Relaxed structures from a DFT study of Rh on Hf's site in HfO2 (P21/c)

They can include metastable forms and reference structures, such as a clean host or a free molecule. Learned potentials proposed many of the starting structures, and made any amorphous part.

A periodic cell (Hf47O96Rh, charge +1, net moment 2 μB), relaxed in r2SCAN:
144
Lattice="-4.2421 10.3633 -5.2226 4.2421 10.3633 5.2226 11.0983 -5.1817 -5.2226" pbc="T T T"
Hf 7.748 7.558 -8.923
O 6.168 6.44 -7.947
O 6.669 3.925 -7.731
O 6.664 9.109 -7.719
O 8.493 1.715 -7.038
O 3.354 6.922 -7.016
O 8.487 6.896 -7.03
Hf 5.096 2.804 -6.758
Hf 0.045 8 -6.71
Hf 5.093 7.991 -6.744
Hf 7.321 0.21 -6.319
Hf 2.205 5.395 -6.305
Hf 7.309 5.396 -6.313
Hf 2.207 10.599 -6.307
Hf 7.305 10.581 -6.308
O 9.035 -0.87 -6.031
O 3.921 4.316 -6.044
O 9.029 4.304 -6.022
O -1.181 9.472 -6.033
O 3.917 9.509 -6.036
O 9.028 9.488 -6.028
O 10.852 11.683 -5.357
O 10.861 -3.851 -5.331
O 5.73 1.322 -5.337
O 10.847 1.336 -5.328
O 0.625 6.521 -5.333
O 5.738 6.513 -5.342
O 10.863 6.515 -5.334
O 0.625 11.693 -5.337
O 5.74 11.71 -5.331
O 6.23 3.836 -5.117
O 1.137 9.03 -5.107
O 6.225 9.03 -5.106
O 8.051 0.877 -4.414
O 2.929 6.032 -4.407
O 8.054 6.054 -4.417
O -2.166 11.223 -4.416
O 2.941 11.245 -4.411
O 8.049 11.226 -4.409
Hf 9.774 -0.21 -4.129
Hf 4.657 4.959 -4.143
Hf 9.776 4.969 -4.133
Hf -0.444 10.146 -4.124
Hf 4.655 10.145 -4.126
Hf 9.769 10.14 -4.134
Hf 9.777 15.328 -4.136
Hf 6.886 2.385 -3.698
Hf 11.986 2.371 -3.691
Hf 11.999 7.542 -3.701
Hf 1.772 7.551 -3.683
Hf 6.878 7.557 -3.704
Hf 1.756 12.74 -3.698
Hf 6.875 12.73 -3.697
Hf 11.996 12.738 -3.706
O 8.589 -1.717 -3.418
O 3.483 3.443 -3.43
O 8.587 3.485 -3.39
O -1.627 8.643 -3.419
O 3.488 8.632 -3.423
O 8.595 8.639 -3.414
O -1.629 13.815 -3.427
O 8.595 13.818 -3.424
O 3.457 13.868 -3.401
O 5.316 1.269 -2.73
O 10.413 1.268 -2.712
O 0.186 6.426 -2.721
O 5.306 6.444 -2.749
O 10.419 6.437 -2.719
O 0.198 11.619 -2.722
O 5.295 11.628 -2.721
O 10.421 11.62 -2.733
O 5.289 16.818 -2.72
O 5.75 -1.245 -2.512
O 0.683 3.905 -2.496
O 5.787 3.941 -2.502
O 10.908 3.925 -2.481
O 0.688 9.106 -2.492
O 5.794 9.11 -2.487
O 10.912 9.104 -2.503
O 0.665 14.303 -2.504
O 5.788 14.3 -2.501
O 2.511 1.714 -1.801
O 7.611 1.75 -1.787
O 12.747 1.709 -1.8
O 2.489 6.909 -1.796
O 7.609 6.905 -1.788
O 12.728 6.905 -1.798
O 2.503 12.096 -1.796
O 7.611 12.078 -1.798
O 2.517 17.267 -1.837
Hf -0.889 2.8 -1.517
Hf 4.223 2.808 -1.524
Hf 9.323 2.836 -1.499
Hf -0.888 7.989 -1.52
Hf 4.233 7.965 -1.512
Hf 9.338 7.984 -1.523
Hf -0.902 13.165 -1.531
Hf 4.227 13.163 -1.516
Hf 1.348 0.213 -1.075
Hf 1.318 5.393 -1.084
Hf 6.394 5.417 -1.107
Hf 11.556 5.4 -1.085
Hf 1.342 10.578 -1.077
Hf 6.446 10.563 -1.082
Hf 1.306 15.723 -1.084
O 3.033 4.298 -0.811
O 13.278 4.314 -0.812
O 3.084 9.5 -0.81
O 8.171 9.496 -0.799
O 3.05 14.691 -0.816
O 8.129 4.355 -0.748
O 4.784 6.427 -0.198
O 9.968 6.518 -0.101
O 4.878 11.671 -0.106
O 0.24 3.847 0.116
O 5.365 3.84 0.112
O 10.454 3.863 0.134
O 5.391 8.932 0.15
O 0.254 9.028 0.121
O 10.48 9.029 0.112
O 0.257 14.211 0.106
O 5.352 14.199 0.113
O 0.249 19.386 0.097
O 2.057 6.043 0.816
O 12.29 6.046 0.815
O 2.085 11.216 0.816
O 7.183 11.219 0.817
O 2.084 16.434 0.772
O 7.085 6.163 0.86
Hf 3.794 4.978 1.067
Hf 8.911 4.973 1.117
Hf 3.814 10.105 1.085
Hf 8.92 10.189 1.06
Hf 3.789 15.322 1.091
Hf 11.126 7.558 1.517
Hf 6 12.727 1.532
Rh 6.088 7.597 1.693
O 2.62 8.64 1.82
O 7.678 8.643 1.808
O 2.615 13.819 1.799
O 4.488 6.481 2.457
O 4.439 11.57 2.514
O 5.012 9.055 2.706
Hf 3.353 7.983 3.695

A periodic cell (Hf47O96Rh, net moment 1 μB), relaxed in r2SCAN:
144
Lattice="-4.2421 10.3633 -5.2226 4.2421 10.3633 5.2226 11.0983 -5.1817 -5.2226" pbc="T T T"
Hf 7.76 7.567 -8.924
O 6.177 6.441 -7.956
O 6.666 3.923 -7.732
O 6.667 9.113 -7.722
O 8.487 1.721 -7.032
O 3.365 6.915 -7.02
O 8.491 6.902 -7.029
Hf 5.089 2.801 -6.759
Hf 5.097 7.991 -6.751
Hf 0.043 7.997 -6.708
Hf 7.318 0.212 -6.319
Hf 2.204 5.392 -6.309
Hf 7.313 5.397 -6.322
Hf 2.208 10.596 -6.31
Hf 7.305 10.588 -6.308
O 9.033 -0.867 -6.033
O 3.922 4.314 -6.043
O 9.031 4.304 -6.028
O -1.183 9.476 -6.025
O 3.922 9.507 -6.039
O 9.026 9.494 -6.03
O 5.745 6.513 -5.358
O 10.858 11.683 -5.36
O 10.864 -3.852 -5.335
O 5.734 1.33 -5.341
O 10.843 1.334 -5.328
O 0.632 6.51 -5.328
O 10.86 6.511 -5.337
O 0.624 11.686 -5.34
O 5.737 11.713 -5.331
O 6.233 3.841 -5.118
O 1.137 9.027 -5.105
O 6.228 9.033 -5.114
O 8.048 0.878 -4.411
O 2.936 6.033 -4.41
O 8.059 6.053 -4.428
O -2.164 11.228 -4.413
O 2.939 11.236 -4.411
O 8.05 11.234 -4.412
Hf 9.772 -0.209 -4.13
Hf 4.663 4.96 -4.141
Hf 9.776 4.969 -4.137
Hf -0.445 10.144 -4.127
Hf 4.654 10.138 -4.126
Hf 9.774 10.142 -4.14
Hf 9.778 15.325 -4.139
Hf 6.883 2.39 -3.696
Hf 11.988 2.37 -3.691
Hf 1.77 7.545 -3.685
Hf 11.999 7.538 -3.706
Hf 6.884 7.558 -3.717
Hf 1.755 12.737 -3.701
Hf 6.864 12.738 -3.697
Hf 11.997 12.732 -3.709
O 8.594 -1.72 -3.423
O 3.483 3.448 -3.428
O 8.588 3.484 -3.393
O -1.629 8.639 -3.421
O 3.484 8.629 -3.428
O 8.602 8.644 -3.421
O -1.625 13.827 -3.422
O 3.464 13.842 -3.402
O 8.59 13.82 -3.424
O 5.322 6.456 -2.779
O 5.317 1.27 -2.731
O 10.413 1.268 -2.713
O 0.174 6.424 -2.723
O 10.419 6.435 -2.723
O 0.195 11.621 -2.725
O 5.295 11.619 -2.723
O 10.419 11.62 -2.736
O 5.301 16.823 -2.72
O 5.783 -1.243 -2.506
O 0.679 3.905 -2.498
O 5.783 3.946 -2.499
O 10.906 3.925 -2.482
O 0.681 9.105 -2.495
O 5.798 9.106 -2.504
O 10.914 9.106 -2.503
O 0.674 14.307 -2.506
O 5.78 14.301 -2.496
O 2.517 1.704 -1.81
O 7.611 1.75 -1.787
O 12.747 1.715 -1.801
O 2.472 6.904 -1.804
O 7.618 6.91 -1.811
O 12.724 6.904 -1.796
O 2.503 12.087 -1.799
O 7.606 12.076 -1.798
O 2.569 17.222 -1.794
Hf -0.892 2.796 -1.52
Hf 4.223 2.815 -1.519
Hf 9.321 2.843 -1.494
Hf 4.234 7.947 -1.511
Hf -0.887 7.985 -1.522
Hf 9.338 7.986 -1.526
Hf -0.894 13.175 -1.534
Hf 4.227 13.158 -1.517
Hf 1.348 0.219 -1.078
Hf 1.319 5.387 -1.082
Hf 6.394 5.447 -1.09
Hf 11.552 5.395 -1.079
Hf 6.437 10.545 -1.083
Hf 1.343 10.575 -1.078
Hf 1.325 15.739 -1.101
O 3 4.262 -0.799
O 8.125 4.35 -0.754
O 13.279 4.312 -0.812
O 3.062 9.483 -0.814
O 8.174 9.496 -0.802
O 3.046 14.664 -0.801
O 4.722 6.36 -0.286
O 9.972 6.524 -0.104
O 4.877 11.667 -0.111
O 0.231 3.845 0.116
O 5.362 3.826 0.111
O 10.446 3.869 0.134
O 5.364 8.92 0.117
O 0.249 9.024 0.121
O 10.483 9.033 0.113
O 0.252 14.205 0.105
O 5.359 14.194 0.114
O 0.249 19.383 0.101
O 2.054 6.044 0.813
O 12.296 6.048 0.814
O 2.085 11.215 0.811
O 7.182 11.216 0.812
O 2.075 16.414 0.791
O 7.089 6.153 0.855
Hf 3.815 5.003 1.058
Hf 8.854 4.998 1.114
Hf 3.826 10.09 1.07
Hf 8.922 10.185 1.067
Hf 3.787 15.314 1.092
Hf 11.123 7.557 1.516
Hf 6.003 12.721 1.528
Rh 6.12 7.642 1.753
O 2.617 8.642 1.819
O 7.722 8.667 1.835
O 2.611 13.813 1.804
O 4.486 6.499 2.455
O 4.436 11.581 2.506
O 5.005 9.087 2.714
Hf 3.364 7.981 3.687

A periodic cell (Hf47O96Rh, charge -1), relaxed in r2SCAN:
144
Lattice="-4.2421 10.3633 -5.2226 4.2421 10.3633 5.2226 11.0983 -5.1817 -5.2226" pbc="T T T"
Hf 7.714 7.494 -8.892
O 6.008 6.607 -8.135
O 6.658 4.013 -7.727
O 6.666 9.135 -7.719
O 8.483 1.741 -7.02
O 8.421 6.844 -6.992
O 3.355 6.918 -7.019
Hf 5.138 2.865 -6.76
Hf 5.131 7.946 -6.766
Hf -0.025 7.985 -6.748
Hf 7.311 0.232 -6.31
Hf 2.202 5.405 -6.309
Hf 2.21 10.566 -6.303
Hf 7.305 10.584 -6.312
Rh 7.401 5.288 -6.051
O 9.034 -0.86 -6.04
O 3.92 4.317 -6.023
O 9.119 4.305 -6.025
O -1.184 9.497 -6.04
O 3.924 9.49 -6.027
O 9.026 9.502 -6.024
O 10.874 -3.869 -5.391
O 5.734 6.492 -5.351
O 5.738 1.349 -5.333
O 10.863 1.329 -5.335
O 0.625 6.516 -5.335
O 10.863 6.506 -5.324
O 0.629 11.698 -5.332
O 5.74 11.7 -5.334
O 10.844 11.705 -5.333
O 6.277 3.826 -5.094
O 1.121 9.023 -5.108
O 6.235 9.027 -5.115
O 8.062 0.882 -4.422
O 2.941 6.045 -4.407
O 8.092 6.075 -4.368
O -2.172 11.218 -4.427
O 2.933 11.223 -4.4
O 8.05 11.233 -4.406
Hf 4.684 4.98 -4.152
Hf 9.775 -0.227 -4.128
Hf 9.806 4.946 -4.13
Hf -0.456 10.145 -4.133
Hf 4.657 10.143 -4.143
Hf 9.776 10.156 -4.131
Hf 9.783 15.371 -4.119
Hf 6.888 2.363 -3.69
Hf 11.999 2.364 -3.698
Hf 1.766 7.553 -3.697
Hf 6.866 7.567 -3.722
Hf 11.99 7.559 -3.7
Hf 1.752 12.738 -3.689
Hf 6.89 12.745 -3.692
Hf 11.983 12.777 -3.69
O 8.542 -1.664 -3.412
O 3.496 3.462 -3.425
O 8.602 3.463 -3.411
O -1.607 8.62 -3.436
O 3.488 8.631 -3.419
O 8.595 8.647 -3.422
O -1.655 13.796 -3.389
O 3.481 13.821 -3.423
O 8.598 13.84 -3.425
O 5.311 1.256 -2.722
O 10.414 1.269 -2.726
O 0.196 6.428 -2.726
O 5.302 6.449 -2.73
O 10.422 6.443 -2.722
O 0.188 11.609 -2.718
O 5.308 11.628 -2.729
O 10.42 11.643 -2.723
O 5.292 16.802 -2.724
O 5.778 -1.253 -2.496
O 0.687 3.924 -2.498
O 5.799 3.934 -2.494
O 10.919 3.927 -2.499
O 0.7 9.102 -2.5
O 5.798 9.115 -2.505
O 10.907 9.12 -2.497
O 0.663 14.271 -2.487
O 5.795 14.297 -2.498
O 2.514 1.724 -1.814
O 7.622 1.723 -1.789
O 12.727 1.732 -1.793
O 2.502 6.902 -1.788
O 7.608 6.915 -1.805
O 12.728 6.918 -1.798
O 2.503 12.09 -1.796
O 7.631 12.105 -1.801
O 2.491 17.266 -1.799
Hf -0.882 2.809 -1.523
Hf 4.231 2.808 -1.527
Hf 9.341 2.811 -1.519
Hf -0.878 7.98 -1.53
Hf 4.229 7.99 -1.521
Hf 9.332 7.995 -1.527
Hf -0.969 13.12 -1.509
Hf 4.223 13.176 -1.526
Hf 1.336 0.217 -1.106
Hf 1.328 5.386 -1.079
Hf 6.439 5.405 -1.089
Hf 11.555 5.408 -1.083
Hf 1.326 10.578 -1.09
Hf 6.451 10.599 -1.102
Hf 1.304 15.753 -1.084
O 3.044 4.298 -0.793
O 8.159 4.32 -0.811
O 13.274 4.327 -0.818
O 3.057 9.505 -0.818
O 8.162 9.505 -0.815
O 3.041 14.684 -0.814
O 4.861 6.51 -0.11
O 9.96 6.524 -0.118
O 4.874 11.702 -0.124
O 0.235 3.827 0.118
O 5.359 3.845 0.121
O 10.47 3.849 0.111
O 0.284 9.019 0.119
O 5.365 9.026 0.107
O 10.468 9.038 0.11
O 0.233 14.205 0.121
O 5.353 14.215 0.111
O 0.251 19.396 0.103
O 2.063 6.025 0.827
O 7.175 6.045 0.812
O 12.256 6.046 0.804
O 2.071 11.229 0.814
O 7.179 11.231 0.807
O 2.05 16.414 0.817
Hf 3.777 4.934 1.112
Hf 8.902 4.968 1.087
Hf 3.795 10.147 1.081
Hf 8.9 10.151 1.086
Hf 3.775 15.335 1.084
Hf 5.996 7.549 1.523
Hf 11.114 7.567 1.527
Hf 6.014 12.747 1.515
O 2.625 8.63 1.794
O 7.72 8.635 1.793
O 2.616 13.819 1.796
O 4.425 6.426 2.502
O 4.444 11.623 2.475
O 4.926 9.105 2.718
Hf 3.349 8.002 3.708
